Relaxed surfaces of P2O3 (P21)

Miller indices refer to the conventional cell with roughly a = 4.8 Å, b = 6.8 Å, c = 22.0 Å, beta = 92.2°. A slab's termination, or an adsorbate's site, needn't be the most stable one. Unless it was free, the lattice is the bulk crystal's, which may come from another functional.

A (001) slab (30 O and 20 P atoms), relaxed in r2SCAN+rVV10 with the first 29 atoms held:
50
Lattice="4.8973 0 0 0 6.8015 0 0 0 32.7521" pbc="T T F"
O 2.1 0.572 11.247
O 4.549 6.271 12.295
P 2.1 1.18 12.569
O 0.877 2.136 12.828
O 3.323 2.136 12.828
O 2.1 4.583 13.199
P 4.549 2.153 13.824
O 2.1 0.273 13.854
O 4.549 3.674 14.233
P 2.1 5.554 14.264
O 4.549 1.182 14.889
O 0.874 5.537 15.26
O 3.326 5.536 15.26
P 4.549 4.581 15.519
O 2.1 2.87 15.792
O 4.549 3.973 16.84
P 2.1 2.256 17.111
O 0.88 1.298 17.365
O 3.32 1.299 17.365
O 2.099 5.652 17.797
P 4.549 1.239 18.36
O 2.101 3.148 18.407
O 4.548 6.495 18.683
P 2.099 4.658 18.845
O 4.55 2.157 19.473
O 0.877 4.687 19.844
O 3.318 4.691 19.847
P 4.548 5.672 20.047
O 4.551 6.432 21.268
O 2.102 2.992 6.773
P 2.099 2.275 8.018
O 0.868 1.3 8.244
O 3.327 1.297 8.248
O 2.1 5.582 8.61
P 4.547 1.271 9.246
O 2.099 3.118 9.371
P 2.1 4.656 9.715
O 4.549 6.563 9.684
O 4.548 2.265 10.294
O 0.872 4.707 10.712
O 3.328 4.707 10.712
P 4.548 5.663 10.973
P 0.516 1.26 23.909
P 1.995 2.942 23.916
P 0.521 4.627 23.913
P 1.971 6.345 23.877
P 4.438 1.236 25.943
P 2.979 2.942 25.944
P 4.435 4.65 25.941
P 2.965 6.345 25.91

A (104) slab (120 O and 80 P atoms), relaxed in r2SCAN+rVV10 with the first 84 atoms held:
200
Lattice="6.8015 0 0 0 30.2897 0 0 0 26.9639" pbc="T T F"
O 2.136 20.865 10.881
P 6.345 8.667 11.001
P 1.258 15.734 11.004
O 3.674 22.727 10.987
P 2.945 8.693 11.085
O 3.031 12.292 11.061
O 2.157 29.897 11.144
O 1.286 14.166 11.181
O 4.7 17.646 11.164
P 2.256 26.496 11.245
O 6.549 16.049 11.309
P 1.27 5.523 11.368
P 4.621 5.524 11.371
O 1.182 23.196 11.444
P 5.672 0.019 11.544
P 1.18 19.825 11.576
O 2.252 16.484 11.736
O 5.652 26.988 11.724
P 2.271 13.163 11.916
P 4.581 23.646 11.885
O 4.583 20.276 12.016
P 1.22 7.658 12.089
P 4.67 7.659 12.092
P 5.656 16.975 12.215
O 3.148 27.423 12.151
O 5.557 13.575 12.316
O 1.299 25.826 12.296
O 4.687 29.306 12.279
O 6.432 0.89 12.399
P 6.346 4.489 12.375
P 2.945 4.515 12.459
O 0.273 20.745 12.474
P 4.658 27.737 12.456
O 2.136 19.156 12.631
O 5.537 22.607 12.579
P 5.554 21.038 12.76
O 3.973 24.592 12.808
O 1.29 12.447 12.936
O 3.095 14.139 12.869
O 4.699 15.941 12.91
P 4.64 14.371 13.094
O 6.271 17.918 13.136
O 2.87 22.132 13.828
P 1.239 25.679 13.87
O 4.691 27.603 14.028
O 1.298 24.109 14.054
O 6.495 25.911 14.095
O 0.572 15.458 14.156
P 2.153 19.012 14.204
O 5.536 20.894 14.332
O 2.136 17.443 14.385
P 6.345 5.246 14.505
P 1.258 12.312 14.508
O 3.674 19.305 14.49
P 2.945 5.271 14.588
O 3.031 8.871 14.565
O 2.157 26.475 14.648
O 1.286 10.744 14.684
O 4.7 14.224 14.668
P 2.256 23.075 14.749
O 6.549 12.627 14.813
P 1.27 2.101 14.872
P 4.621 2.102 14.875
O 1.182 19.774 14.948
P 5.672 26.887 15.048
P 1.18 16.404 15.079
O 2.252 13.062 15.24
O 5.652 23.566 15.228
P 2.271 9.741 15.42
P 4.581 20.225 15.388
O 4.583 16.854 15.519
P 1.22 4.237 15.592
P 4.67 4.238 15.595
P 5.656 13.554 15.718
O 3.148 24.001 15.655
O 5.557 10.153 15.82
O 1.299 22.404 15.8
O 4.687 25.884 15.783
P 6.346 1.067 15.879
O 6.432 27.758 15.903
P 2.945 1.093 15.962
O 0.273 17.323 15.977
P 4.658 24.316 15.959
O 5.537 19.185 16.082
O 3.989 2.598 6.599
O 2.76 29.265 6.669
O 0.641 22.566 7.043
O 1.102 0.866 7.208
O 6.41 2.881 7.382
O 2.826 15.827 7.356
P 4.793 3.459 7.462
O 5.669 28.107 7.606
O 4.851 4.891 7.668
O 4.513 21.217 7.693
O 2.265 24.462 7.655
O 3.786 26.364 7.701
P 2.15 30.059 7.697
P 2.954 11.579 7.878
O 1.18 17.718 7.914
O 6.458 19.608 7.902
P 1.235 8.575 8.009
P 4.662 8.56 8.006
P 1.213 23.34 8.108
O 1.249 26.752 8.113
P 0.147 1.69 8.184
P 2.417 25.92 8.182
O 5.637 0.674 8.254
P 2.228 16.606 8.4
P 1.029 19.198 8.391
O 2.198 20.034 8.366
P 6.346 11.813 8.516
O 4.613 23.893 8.547
P 4.826 27.397 8.542
O 3.138 0.612 8.635
P 5.38 20.656 8.7
O 5.588 17.08 8.834
O 1.315 29.272 8.793
P 1.281 10.622 8.871
P 4.618 10.609 8.881
P 4.456 1.216 9.107
O 4.47 2.731 9.086
P 2.945 7.632 9.102
P 6.353 7.56 9.071
O 2.12 22.565 9.144
O 0.313 24.222 9.057
O 5.663 26.155 9.242
P 5.602 24.615 9.307
O 1.317 15.815 9.435
O 3.115 17.486 9.364
O 0.693 1.866 9.52
O 4.607 19.405 9.482
P 4.642 17.875 9.584
O 3.971 28.022 9.586
O 6.191 21.351 9.732
O 2.732 25.577 10.142
P 1.239 29.131 10.348
O 0.67 18.896 10.519
O 4.631 0.733 10.569
O 1.292 27.544 10.598
O 6.48 29.359 10.556
P 2.15 22.437 10.693
O 5.543 24.344 10.885
O 2.142 15.706 16.079
P 5.551 17.613 16.271
O 1.23 9.027 16.395
O 3.08 10.691 16.408
O 4.692 12.506 16.366
O 4.07 21.154 16.445
P 4.64 10.919 16.616
O 6.133 14.473 16.822
O 2.791 18.698 17.232
O 4.094 7.894 17.444
O 0.571 12.028 17.378
P 1.241 22.175 17.38
O 1.206 20.645 17.481
O 4.717 24.235 17.529
O 6.516 22.564 17.599
O 2.263 13.895 17.722
P 2.201 15.435 17.656
O 5.521 17.485 17.82
P 6.345 2.129 17.862
P 2.953 2.201 17.893
O 1.069 7.03 17.878
P 1.055 8.545 17.857
O 3.714 15.828 17.907
O 2.187 22.97 18.13
P 1.217 29.441 18.083
P 4.682 29.428 18.093
O 4.716 10.778 18.171
O 6.539 9.149 18.329
P 1.979 19.394 18.263
P 1.425 12.653 18.422
O 1.213 16.157 18.417
P 2.945 28.237 18.448
O 5.599 20.016 18.598
P 4.43 20.852 18.573
P 5.628 23.443 18.564
O 2.236 9.086 18.71
P 3.548 8.07 18.78
P 5.818 14.13 18.782
O 4.65 13.298 18.851
P 4.613 16.71 18.856
P 1.261 1.2 18.958
P 4.635 1.185 18.954
O 3.057 20.442 19.062
O 4.581 22.332 19.05
P 6.355 28.471 19.086
O 1.45 4.87 19.295
P 5.551 9.991 19.267
O 0.386 13.686 19.263
O 5.665 15.588 19.309
O 1.112 18.833 19.271
O 2.268 11.943 19.358
P 1.392 6.301 19.501
O 3.009 6.879 19.582
O 6.227 24.223 19.608
O 4.503 8.894 19.756
O 4.042 17.484 19.921
O 6.161 10.785 20.295
O 0.588 7.163 20.365

A (104) slab (120 O and 80 P atoms), relaxed in r2SCAN+rVV10 with the first 84 atoms held:
200
Lattice="6.8015 0 0 0 30.2897 0 0 0 26.9639" pbc="T T F"
O 2.136 20.865 10.881
P 6.345 8.667 11.001
P 1.258 15.734 11.004
O 3.674 22.727 10.987
P 2.945 8.693 11.085
O 3.031 12.292 11.061
O 2.157 29.897 11.144
O 1.286 14.166 11.181
O 4.7 17.646 11.164
P 2.256 26.496 11.245
O 6.549 16.049 11.309
P 1.27 5.523 11.368
P 4.621 5.524 11.371
O 1.182 23.196 11.444
P 5.672 0.019 11.544
P 1.18 19.825 11.576
O 2.252 16.484 11.736
O 5.652 26.988 11.724
P 2.271 13.163 11.916
P 4.581 23.646 11.885
O 4.583 20.276 12.016
P 1.22 7.658 12.089
P 4.67 7.659 12.092
P 5.656 16.975 12.215
O 3.148 27.423 12.151
O 5.557 13.575 12.316
O 1.299 25.826 12.296
O 4.687 29.306 12.279
O 6.432 0.89 12.399
P 6.346 4.489 12.375
P 2.945 4.515 12.459
O 0.273 20.745 12.474
P 4.658 27.737 12.456
O 2.136 19.156 12.631
O 5.537 22.607 12.579
P 5.554 21.038 12.76
O 3.973 24.592 12.808
O 1.29 12.447 12.936
O 3.095 14.139 12.869
O 4.699 15.941 12.91
P 4.64 14.371 13.094
O 6.271 17.918 13.136
O 2.87 22.132 13.828
P 1.239 25.679 13.87
O 4.691 27.603 14.028
O 1.298 24.109 14.054
O 6.495 25.911 14.095
O 0.572 15.458 14.156
P 2.153 19.012 14.204
O 5.536 20.894 14.332
O 2.136 17.443 14.385
P 6.345 5.246 14.505
P 1.258 12.312 14.508
O 3.674 19.305 14.49
P 2.945 5.271 14.588
O 3.031 8.871 14.565
O 2.157 26.475 14.648
O 1.286 10.744 14.684
O 4.7 14.224 14.668
P 2.256 23.075 14.749
O 6.549 12.627 14.813
P 1.27 2.101 14.872
P 4.621 2.102 14.875
O 1.182 19.774 14.948
P 5.672 26.887 15.048
P 1.18 16.404 15.079
O 2.252 13.062 15.24
O 5.652 23.566 15.228
P 2.271 9.741 15.42
P 4.581 20.225 15.388
O 4.583 16.854 15.519
P 1.22 4.237 15.592
P 4.67 4.238 15.595
P 5.656 13.554 15.718
O 3.148 24.001 15.655
O 5.557 10.153 15.82
O 1.299 22.404 15.8
O 4.687 25.884 15.783
P 6.346 1.067 15.879
O 6.432 27.758 15.903
P 2.945 1.093 15.962
O 0.273 17.323 15.977
P 4.658 24.316 15.959
O 5.537 19.185 16.082
O 3.99 2.63 6.603
O 2.758 29.278 6.663
O 0.647 22.577 7.029
O 1.104 0.877 7.215
O 6.411 2.892 7.391
O 2.866 15.765 7.4
P 4.8 3.475 7.478
O 5.669 28.112 7.613
O 4.864 4.905 7.698
O 4.518 21.205 7.655
O 2.268 24.463 7.66
O 3.787 26.368 7.702
P 2.149 30.063 7.697
O 1.215 17.682 7.826
O 6.449 19.576 7.807
P 2.955 11.598 7.861
P 4.659 8.537 7.997
P 1.238 8.553 8.002
P 1.215 23.334 8.108
O 1.254 26.755 8.114
P 0.149 1.698 8.191
P 2.418 25.918 8.181
O 5.64 0.683 8.257
P 1.033 19.176 8.298
O 2.196 20.028 8.256
P 2.243 16.594 8.394
P 6.345 11.806 8.473
O 4.615 23.892 8.543
P 4.828 27.394 8.546
O 3.141 0.617 8.633
P 5.402 20.634 8.643
P 1.28 10.617 8.817
P 4.617 10.6 8.836
O 5.593 17.064 8.836
O 1.317 29.277 8.793
P 4.456 1.219 9.111
O 4.47 2.736 9.092
P 2.945 7.619 9.106
P 6.354 7.553 9.073
O 2.12 22.559 9.143
O 0.315 24.221 9.055
O 5.665 26.154 9.241
P 5.604 24.61 9.306
O 1.31 15.83 9.436
O 3.117 17.496 9.35
O 0.694 1.878 9.528
O 4.628 19.4 9.455
P 4.651 17.871 9.58
O 3.974 28.024 9.589
O 6.233 21.33 9.658
O 2.732 25.581 10.141
P 1.24 29.129 10.349
O 4.631 0.738 10.572
O 0.645 18.876 10.572
O 1.289 27.547 10.6
O 6.481 29.364 10.554
P 2.149 22.432 10.694
O 5.543 24.346 10.883
O 2.142 15.704 16.081
P 5.55 17.617 16.269
O 1.23 9.022 16.392
O 3.08 10.686 16.41
O 4.69 12.503 16.364
O 4.046 21.174 16.392
P 4.641 10.921 16.615
O 6.132 14.469 16.823
O 2.832 18.72 17.306
O 4.095 7.882 17.436
O 0.573 12.026 17.375
P 1.25 22.179 17.384
O 1.228 20.65 17.509
O 4.711 24.22 17.528
O 6.518 22.554 17.613
O 2.264 13.896 17.723
P 2.204 15.44 17.658
O 5.521 17.49 17.821
P 6.345 2.141 17.858
P 2.954 2.208 17.891
O 1.07 7.025 17.872
P 1.055 8.541 17.853
O 3.715 15.829 17.909
O 2.192 22.986 18.128
P 1.217 29.449 18.128
P 4.681 29.433 18.146
O 4.718 10.773 18.171
O 6.542 9.143 18.331
P 2.001 19.416 18.32
P 1.427 12.656 18.418
O 1.215 16.158 18.421
P 2.944 28.244 18.491
P 5.644 23.456 18.57
O 2.239 9.077 18.707
O 5.597 20.022 18.708
P 4.434 20.874 18.665
P 3.55 8.062 18.773
P 5.819 14.132 18.782
O 4.654 13.295 18.85
P 4.615 16.716 18.856
P 1.259 1.224 18.967
P 4.639 1.208 18.962
O 4.616 22.368 19.138
P 6.356 28.452 19.103
O 3.048 20.474 19.157
O 1.463 4.856 19.266
P 5.55 9.987 19.267
O 0.387 13.682 19.262
O 5.669 15.587 19.304
O 1.118 18.845 19.309
O 2.268 11.938 19.351
P 1.399 6.286 19.486
O 3.011 6.869 19.573
O 6.267 24.285 19.563
O 4.505 8.883 19.749
O 4.048 17.473 19.935
O 6.158 10.772 20.301
O 0.59 7.13 20.361

A (10-5) slab (120 O and 80 P atoms), relaxed in r2SCAN+rVV10 with the first 124 atoms held:
200
Lattice="6.8015 0 0 0 31.5382 0 0 0 30.4451" pbc="T T F"
O 4.583 19.394 11.211
P 4.581 22.767 11.208
O 5.652 26.111 11.235
P 5.672 29.436 11.282
P 2.271 12.292 11.595
O 2.252 15.617 11.642
P 1.18 18.961 11.669
O 1.182 22.334 11.666
P 2.256 25.64 11.734
O 2.157 29.043 11.701
O 6.549 15.197 12.084
O 3.674 21.884 12.142
O 4.699 16.799 12.166
O 5.537 23.478 12.237
O 1.29 13.323 12.294
O 2.136 20.028 12.321
O 6.495 28.499 12.273
O 4.687 30.187 12.273
P 1.258 14.897 12.403
P 2.153 21.602 12.44
O 1.299 26.701 12.388
P 1.27 4.75 12.512
P 4.621 4.753 12.511
O 3.031 11.451 12.479
P 1.239 28.278 12.509
O 0.572 18.053 12.629
P 6.345 7.891 12.739
P 2.945 7.974 12.712
O 2.87 24.734 12.692
P 6.346 5.774 13.53
P 2.945 5.857 13.503
O 6.271 20.552 13.55
O 3.973 27.233 13.613
P 1.22 8.994 13.731
P 4.67 8.997 13.73
P 4.64 17.008 13.733
O 6.432 2.297 13.763
P 5.554 23.684 13.802
P 4.658 30.389 13.839
O 4.691 0.425 13.948
O 4.7 18.585 13.854
O 5.536 25.259 13.921
O 1.286 15.099 13.969
O 3.095 16.787 13.969
O 2.136 21.808 14.005
O 0.273 23.402 14.1
O 1.298 28.487 14.076
O 3.148 30.089 14.158
O 5.557 16.243 14.541
P 5.656 19.646 14.508
P 5.672 1.456 14.647
O 4.583 22.952 14.576
P 4.581 26.325 14.573
O 5.652 29.669 14.6
P 2.271 15.85 14.96
O 2.252 19.175 15.007
P 1.18 22.519 15.034
O 1.182 25.892 15.031
O 2.157 1.063 15.066
P 2.256 29.198 15.099
O 6.549 18.755 15.449
O 4.699 20.357 15.531
O 3.674 25.442 15.507
O 6.495 0.519 15.638
O 4.687 2.207 15.638
O 5.537 27.036 15.602
O 1.29 16.881 15.659
O 2.136 23.586 15.686
O 3.031 15.009 15.844
P 1.258 18.455 15.768
P 2.153 25.16 15.805
O 1.299 30.26 15.753
P 1.239 0.298 15.874
P 1.27 8.309 15.877
P 4.621 8.311 15.876
O 0.572 21.611 15.994
P 6.345 11.449 16.104
P 2.945 11.532 16.077
O 2.87 28.292 16.057
P 6.346 9.332 16.895
P 2.945 9.415 16.868
O 6.271 24.11 16.915
O 3.973 30.791 16.978
O 6.432 5.855 17.128
P 1.22 12.553 17.096
P 4.67 12.555 17.095
P 4.64 20.566 17.098
P 4.658 2.409 17.204
O 4.7 22.143 17.219
P 5.554 27.242 17.167
O 4.691 3.983 17.313
O 1.286 18.657 17.334
O 3.095 20.345 17.334
O 5.536 28.817 17.286
O 1.298 0.507 17.441
O 2.136 25.367 17.37
O 3.148 2.109 17.523
O 0.273 26.96 17.465
O 5.557 19.801 17.906
P 5.656 23.204 17.873
O 4.583 26.51 17.941
P 4.581 29.883 17.938
O 5.652 1.689 17.965
P 5.672 5.014 18.012
P 2.271 19.408 18.325
O 2.157 4.621 18.431
O 2.252 22.733 18.372
P 1.18 26.077 18.399
O 1.182 29.45 18.396
P 2.256 1.218 18.464
O 6.549 22.313 18.814
O 4.699 23.915 18.896
O 3.674 29 18.872
O 6.495 4.077 19.003
O 1.29 20.439 19.024
O 5.537 30.594 18.967
O 1.299 2.279 19.118
P 1.258 22.014 19.133
O 2.136 27.144 19.051
P 1.27 11.867 19.242
P 4.621 11.87 19.242
O 3.031 18.567 19.209
P 2.153 28.719 19.17
O 0.572 25.169 19.359
O 5.736 12.561 6.605
O 4.503 19.352 6.614
O 5.731 26.019 6.67
P 6.041 12.481 8.005
P 4.255 19.273 8.025
P 5.97 25.954 8.085
O 1.142 18.021 8.261
O 2.271 24.686 8.327
O 2.369 11.101 8.38
O 0.636 13.101 8.592
O 6.507 11.054 8.66
O 3.76 17.851 8.679
O 2.902 19.93 8.685
O 0.523 26.608 8.741
O 6.454 24.536 8.755
O 4.875 13.09 8.903
O 5.47 19.858 8.877
O 4.748 26.563 8.916
P 1.182 11.615 9.017
P 2.289 18.447 9.019
P 1.129 25.125 9.086
P 6.34 5.468 9.312
P 2.952 4.816 9.458
O 6.296 16.974 10.189
O 3.948 23.647 10.255
P 4.675 13.411 10.438
O 4.736 15 10.45
P 5.555 20.115 10.433
O 6.408 30.29 10.391
P 1.285 5.715 10.496
P 4.595 5.771 10.519
O 5.523 21.691 10.524
P 4.664 26.823 10.472
O 1.24 11.596 10.606
O 3.107 13.193 10.563
O 2.156 18.311 10.605
O 4.695 28.4 10.576
O 0.278 19.838 10.708
O 1.274 24.994 10.672
O 3.148 26.528 10.769
P 5.658 16.093 11.137
O 5.534 12.714 11.365
O 4.562 5.796 18.844
P 6.344 15.006 19.101
P 2.944 15.055 19.162
O 2.882 0.344 19.422
P 1.162 3.809 19.358
P 3.447 4.98 19.605
O 3.907 3.668 20.042
P 2.945 13.048 20.112
P 6.345 13.014 20.088
O 0.327 6.395 20.318
P 1.21 15.905 20.308
P 4.677 15.907 20.31
O 2.831 6.039 20.513
P 4.519 23.772 20.484
P 5.688 30.421 20.557
O 1.344 22.282 20.687
O 2.065 28.97 20.724
O 1.301 4.094 20.837
O 3.929 22.281 20.826
O 3.033 24.341 20.804
O 6.292 28.928 20.867
O 0.362 31 20.903
P 1.3 5.848 21.265
O 5.644 24.226 21.257
O 4.543 30.835 21.323
P 2.571 22.922 21.493
P 0.837 29.569 21.556
P 1.249 14.591 22.125
P 4.638 14.588 22.124
O 1.468 5.932 22.694
O 2.35 22.87 22.91
O 1.061 29.477 22.97
P 2.944 15.33 23.25
P 6.343 14.948 23.379

A (100) slab (90 O and 60 P atoms), relaxed in r2SCAN+rVV10 with the first 60 atoms held:
150
Lattice="6.8015 0 0 0 21.7278 0 0 0 28.7664" pbc="T T F"
P 6.346 9.142 11.348
P 2.945 9.215 11.395
O 1.29 15.23 11.527
O 4.7 17.706 11.704
O 2.136 19.806 11.852
O 5.536 0.504 12.03
O 1.299 2.604 12.178
O 4.691 5.079 12.355
P 6.345 11.094 12.487
P 2.945 11.168 12.534
P 1.258 16.142 12.816
O 6.549 16.579 12.845
O 2.252 17.187 12.891
P 5.656 17.871 12.94
O 6.271 19.186 13.036
P 2.153 20.711 13.146
O 1.182 0.045 13.223
O 3.674 21.119 13.176
P 4.581 0.673 13.269
O 3.973 1.991 13.365
P 1.239 3.508 13.475
O 6.495 3.83 13.497
O 2.157 4.618 13.556
P 5.672 5.19 13.596
O 6.432 6.407 13.687
P 1.22 11.025 13.969
P 4.67 11.027 13.971
O 1.286 15.057 13.962
O 4.699 17.529 14.138
O 2.136 19.629 14.296
O 5.537 0.327 14.47
O 1.298 2.426 14.628
O 4.687 4.898 14.805
P 1.27 8.928 14.796
P 4.621 8.931 14.798
O 3.031 13.548 15.079
P 2.271 14.765 15.171
O 5.557 15.338 15.21
O 3.095 16.125 15.269
P 4.64 16.448 15.292
O 0.572 17.964 15.402
P 1.18 19.282 15.498
O 4.583 19.91 15.543
O 0.273 20.564 15.591
P 5.554 20.972 15.62
O 2.87 0.769 15.731
P 2.256 2.084 15.827
O 5.652 2.769 15.875
O 3.148 3.377 15.921
P 4.658 3.813 15.951
P 6.346 8.788 16.232
P 2.945 8.861 16.279
O 1.29 14.876 16.412
O 4.7 17.351 16.589
O 2.136 19.451 16.736
O 5.536 0.149 16.915
O 1.299 2.249 17.062
O 4.691 4.725 17.239
P 6.345 10.74 17.372
P 2.945 10.813 17.419
O 4.661 18.912 6.852
O 5.579 1.459 7.129
P 2.96 11.453 7.907
O 2.291 18.046 7.91
O 2.268 4.825 8.049
O 5.333 6.758 8.034
O 6.547 17.603 7.98
O 6.419 4.338 8.087
P 5.447 18.857 8.057
O 1.236 1.012 8.162
P 6.332 12.185 8.317
O 3.7 0.228 8.375
P 4.83 1.471 8.358
P 1.136 17.56 8.611
O 6.216 19.969 8.676
P 1.056 4.56 8.771
P 5.774 5.649 8.829
P 2.287 0.396 8.918
O 4.084 2.606 8.957
O 1.145 16.077 9.165
P 1.279 11.451 9.258
O 4.577 18.133 9.305
P 4.574 11.554 9.388
O 2.059 20.617 9.44
O 5.74 0.786 9.62
O 0.379 5.72 9.688
O 2.693 14.097 9.734
O 1.17 3.278 9.765
O 4.687 5.191 9.903
P 1.244 9.355 9.949
P 4.642 9.411 9.946
O 1.014 18.411 10.145
P 2.137 15.351 10.158
O 5.557 15.865 10.161
P 4.627 16.964 10.29
O 3.103 16.558 10.435
O 2.392 1.19 10.481
P 1.271 19.869 10.522
O 4.354 20.52 10.642
P 5.489 21.413 10.651
P 2.079 2.659 10.822
O 0.118 20.75 10.955
O 5.75 3.14 11.081
O 3.195 3.664 11.128
P 4.715 4.14 11.073
O 6.596 16.291 17.639
P 1.315 15.816 17.693
O 2.349 16.815 17.685
O 3.519 20.933 17.812
P 5.48 17.296 17.944
P 2.088 20.27 18.116
O 0.953 21.163 18.124
P 4.672 0.086 18.244
O 6.503 3.397 18.331
O 5.793 18.765 18.286
P 1.226 2.991 18.477
O 4.415 1.544 18.621
O 2.157 4.09 18.606
P 5.538 4.605 18.608
P 1.241 10.544 18.82
P 4.645 10.6 18.817
O 1.286 14.765 18.863
O 6.094 5.858 19.033
O 4.571 16.677 19.002
O 3.779 14.235 19.078
O 2.339 19.169 19.146
O 5.46 21.066 19.326
P 1.173 8.401 19.379
O 1.176 1.822 19.462
P 4.68 8.504 19.509
O 4.546 3.879 19.602
O 0.683 17.349 19.81
P 5.688 19.559 19.849
P 2.374 14.306 19.938
P 4.456 15.395 19.995
O 2.815 21.715 20.091
P 4.536 2.395 20.155
P 2.931 7.771 20.449
P 1.429 18.485 20.408
O 0.299 19.727 20.391
O 4.637 18.943 20.605
P 2.047 1.098 20.709
O 1.932 13.198 20.732
O 5.668 15.13 20.717
O 3.018 15.618 20.679
O 3.147 2.353 20.787
O 5.692 1.91 20.856
P 6.361 8.502 20.859
O 2.179 18.496 21.637
O 1.261 1.043 21.915
